Relaxed structures from a DFT study of gaseous SeMe(SMe); name: (methanethiolato)(methyl)selenium

They can include metastable forms and fragments. An ion may have rearranged or come apart. Learned potentials proposed many of the starting structures.

The neutral form of SeMe(SMe) (2 C, 6 H, 1 S and 1 Se atoms, singlet), relaxed in ωB97X-D3(BJ):
10
pbc="F F F"
Se -1.099 -0.933 -0.824
C 0.719 -1.615 -0.748
H 1.43 -0.791 -0.704
H 0.83 -2.264 0.117
H 0.88 -2.186 -1.664
C -0.494 1.683 0.722
S -1.194 0.061 1.098
H 0.543 1.596 0.399
H -1.083 2.187 -0.044
H -0.531 2.262 1.648

The cation of SeMe(SMe) (2 C, 6 H, 1 S and 1 Se atoms, charge +1, doublet), relaxed in ωB97X-D3(BJ):
10
pbc="F F F"
Se -0.25 0.569 0.909
C -2.031 1.036 0.313
H -2.461 1.634 1.116
H -1.956 1.62 -0.603
H -2.604 0.122 0.165
C 2.002 -1.03 -0.326
S 0.327 -0.541 -0.785
H 2.368 -1.616 -1.17
H 2.625 -0.147 -0.191
H 1.98 -1.647 0.571

The anion of SeMe(SMe) (2 C, 6 H, 1 S and 1 Se atoms, charge -1, doublet), relaxed in ωB97X-D3(BJ):
10
pbc="F F F"
Se -1.189 -1.116 -1.074
C 0.681 -1.575 -0.754
H 1.261 -0.672 -0.56
H 0.756 -2.231 0.114
H 1.091 -2.082 -1.632
C -0.472 1.643 0.728
S -1.147 0.124 1.443
H 0.473 1.453 0.211
H -1.167 2.078 0.005
H -0.286 2.378 1.52
